Relaxed crystal structures

CsHgSbSe3 (Cmc21), relaxed in r2SCAN+rVV10:
{"group": "Cmc2_1", "cell": {"a": 4.251, "b": 15.594, "c": 11.468}, "sites": [["Cs", "4a", 0, 0.2401, 0], ["Hg", "4a", 0, 0.0565, 0.5044], ["Sb", "4a", 0, 0.5029, 0.7536], ["Se", "4a", 0, 0.1255, 0.7088], ["Se", "4a", 0, 0.1235, 0.2936], ["Se", "4a", 0, 0.4451, 0.4716]]}

CsHgSbS3 (Cmc21), relaxed in r2SCAN+rVV10:
{"group": "Cmc2_1", "cell": {"a": 4.097, "b": 15.162, "c": 11.248}, "sites": [["Cs", "4a", 0, 0.2297, 0], ["Hg", "4a", 0, 0.0649, 0.5049], ["Sb", "4a", 0, 0.498, 0.7521], ["S", "4a", 0, 0.1179, 0.7091], ["S", "4a", 0, 0.1241, 0.2983], ["S", "4a", 0, 0.4529, 0.4609]]}

BaCuSbSe3 (Cmcm), relaxed in r2SCAN+rVV10:
{"group": "Cmcm", "cell": {"a": 4.186, "b": 13.693, "c": 10.691}, "sites": [["Ba", "4c", 0, 0.2544, 0.25], ["Cu", "4c", 0, 0.5375, 0.25], ["Sb", "4a", 0, 0, 0], ["Se", "4c", 0, 0.9364, 0.25], ["Se", "8f", 0, 0.3618, 0.5574]]}

CuHgSbSe3 (Cmc21), relaxed in r2SCAN+rVV10:
{"group": "Cmc2_1", "cell": {"a": 4.024, "b": 21.741, "c": 7.014}, "sites": [["Hg", "4a", 0, -0.0037, 0.313], ["Cu", "4a", 0, 0.6396, 0.4469], ["Sb", "4a", 0, 0.1785, -0.0689], ["Se", "4a", 0, 0.6134, 0.1182], ["Se", "4a", 0, 0.2735, 0.1464], ["Se", "4a", 0, 0.0824, 0.551]]}

AgHgSbSe3 (Cmc21), relaxed in r2SCAN+rVV10:
{"group": "Cmc2_1", "cell": {"a": 4.062, "b": 21.965, "c": 7.133}, "sites": [["Hg", "4a", 0, -0.0014, 0.38], ["Ag", "4a", 0, 0.6556, 0.4917], ["Sb", "4a", 0, 0.1757, -0.0093], ["Se", "4a", 0, 0.6078, 0.1548], ["Se", "4a", 0, 0.2597, 0.2406], ["Se", "4a", 0, 0.0786, 0.6255]]}

AgHgSbSe3 (Cmc21), relaxed in r2SCAN+rVV10:
{"group": "Cmc2_1", "cell": {"a": 4.167, "b": 22.306, "c": 6.75}, "sites": [["Ag", "4a", 0, 0.0242, 0.38], ["Hg", "4a", 0, 0.6575, 0.5529], ["Sb", "4a", 0, 0.161, 0.0323], ["Se", "4a", 0, 0.5938, 0.242], ["Se", "4a", 0, 0.2697, 0.3464], ["Se", "4a", 0, 0.0821, 0.7462]]}

CuHgSbSe3 (Cmc21), relaxed in r2SCAN:
{"group": "Cmc2_1", "cell": {"a": 4.083, "b": 21.855, "c": 7.146}, "sites": [["Hg", "4a", 0, -0.0005, 0.313], ["Cu", "4a", 0, 0.6389, 0.4698], ["Sb", "4a", 0, 0.1804, -0.0399], ["Se", "4a", 0, 0.6169, 0.1437], ["Se", "4a", 0, 0.2754, 0.1689], ["Se", "4a", 0, 0.0808, 0.5616]]}

CuHgSbTeSe2 (Cmc21), relaxed in r2SCAN+rVV10:
{"group": "Cmc2_1", "cell": {"a": 4.134, "b": 22.832, "c": 6.9}, "sites": [["Hg", "4a", 0, -0.0325, 0.31], ["Cu", "4a", 0, 0.6346, 0.3172], ["Sb", "4a", 0, 0.1851, -0.2115], ["Se", "4a", 0, 0.62, -0.0226], ["Se", "4a", 0, 0.2775, 0.0057], ["Te", "4a", 0, 0.0796, 0.4414]]}

CuHgSbSe2S (Cmc21), relaxed in r2SCAN+rVV10:
{"group": "Cmc2_1", "cell": {"a": 3.977, "b": 21.052, "c": 6.982}, "sites": [["Hg", "4a", 0, -0.0027, 0.305], ["Cu", "4a", 0, 0.6299, 0.4652], ["Sb", "4a", 0, 0.1773, -0.0658], ["Se", "4a", 0, 0.6093, 0.1253], ["Se", "4a", 0, 0.2755, 0.1511], ["S", "4a", 0, 0.0777, 0.5481]]}

AgHgSbS3 (Cmc21), relaxed in r2SCAN:
{"group": "Cmc2_1", "cell": {"a": 3.946, "b": 21.518, "c": 7.046}, "sites": [["Hg", "4a", 0, 0.0001, 0.372], ["Ag", "4a", 0, 0.6523, 0.5009], ["Sb", "4a", 0, 0.179, 0.0071], ["S", "4a", 0, 0.6151, 0.1651], ["S", "4a", 0, 0.2629, 0.2313], ["S", "4a", 0, 0.0726, 0.6224]]}

AgHgSbSe2S (Cmc21), relaxed in r2SCAN+rVV10:
{"group": "Cmc2_1", "cell": {"a": 3.967, "b": 21.778, "c": 7.1}, "sites": [["Hg", "4a", 0, 0.0016, 0.38], ["Ag", "4a", 0, 0.6598, 0.4954], ["Sb", "4a", 0, 0.1727, 0.0124], ["S", "4a", 0, 0.6112, 0.171], ["Se", "4a", 0, 0.2587, 0.2594], ["Se", "4a", 0, 0.0793, 0.6345]]}

AgHgSbSeS2 (Cmc21), relaxed in r2SCAN+rVV10:
{"group": "Cmc2_1", "cell": {"a": 4.004, "b": 21.325, "c": 6.968}, "sites": [["Hg", "4a", 0, -0.0025, 0.38], ["Ag", "4a", 0, 0.65, 0.5015], ["Sb", "4a", 0, 0.18, -0.0164], ["Se", "4a", 0, 0.608, 0.1488], ["S", "4a", 0, 0.261, 0.2249], ["S", "4a", 0, 0.0747, 0.623]]}

CuHgSbTeSe2 (Cmc21), relaxed in r2SCAN+rVV10:
{"group": "Cmc2_1", "cell": {"a": 4.154, "b": 22.238, "c": 6.997}, "sites": [["Hg", "4a", 0, -0.0248, 0.313], ["Cu", "4a", 0, 0.6254, 0.3823], ["Sb", "4a", 0, 0.1861, -0.1842], ["Te", "4a", 0, 0.6112, 0.0203], ["Se", "4a", 0, 0.2788, 0.0396], ["Se", "4a", 0, 0.0774, 0.482]]}

AgHgSbSe2S (Cmc21), relaxed in r2SCAN+rVV10:
{"group": "Cmc2_1", "cell": {"a": 4.016, "b": 21.86, "c": 7.083}, "sites": [["Hg", "4a", 0, -0.0024, 0.38], ["Ag", "4a", 0, 0.6577, 0.4874], ["Sb", "4a", 0, 0.1802, -0.0136], ["Se", "4a", 0, 0.6112, 0.1493], ["S", "4a", 0, 0.2597, 0.2205], ["Se", "4a", 0, 0.0792, 0.6225]]}

CsZnSbTeSe2 (Cmc21), relaxed in r2SCAN:
{"group": "Cmc2_1", "cell": {"a": 4.248, "b": 16.052, "c": 11.578}, "sites": [["Cs", "4a", 0, 0.2316, 0.99], ["Zn", "4a", 0, 0.0484, 0.4858], ["Sb", "4a", 0, 0.4906, 0.747], ["Te", "4a", 0, 0.1199, 0.6892], ["Se", "4a", 0, 0.127, 0.306], ["Se", "4a", 0, 0.4594, 0.4645]]}

CsCdSbTe2S (Cmc21), relaxed in r2SCAN:
{"group": "Cmc2_1", "cell": {"a": 4.402, "b": 16.341, "c": 11.872}, "sites": [["Cs", "4a", 0, 0.2276, 0.99], ["Cd", "4a", 0, 0.0417, 0.494], ["Sb", "4a", 0, 0.5024, 0.7559], ["Te", "4a", 0, 0.1276, 0.6963], ["Te", "4a", 0, 0.1303, 0.2895], ["S", "4a", 0, 0.4546, 0.4591]]}

KCdSbTe2S (Cmc21), relaxed in r2SCAN:
{"group": "Cmc2_1", "cell": {"a": 4.371, "b": 15.235, "c": 11.64}, "sites": [["K", "4a", 0, 0.2267, 0.988], ["Cd", "4a", 0, 0.0391, 0.4957], ["Sb", "4a", 0, 0.507, 0.7561], ["Te", "4a", 0, 0.1418, 0.6933], ["Te", "4a", 0, 0.1362, 0.2887], ["S", "4a", 0, 0.4436, 0.4631]]}

CsCdSbTe2S (Cmc21), relaxed in r2SCAN+rVV10:
{"group": "Cmc2_1", "cell": {"a": 4.367, "b": 15.997, "c": 11.73}, "sites": [["Cs", "4a", 0, 0.2286, 0.99], ["Cd", "4a", 0, 0.0423, 0.4946], ["Sb", "4a", 0, 0.5036, 0.7548], ["Te", "4a", 0, 0.1323, 0.6971], ["Te", "4a", 0, 0.1319, 0.2872], ["S", "4a", 0, 0.4531, 0.4611]]}
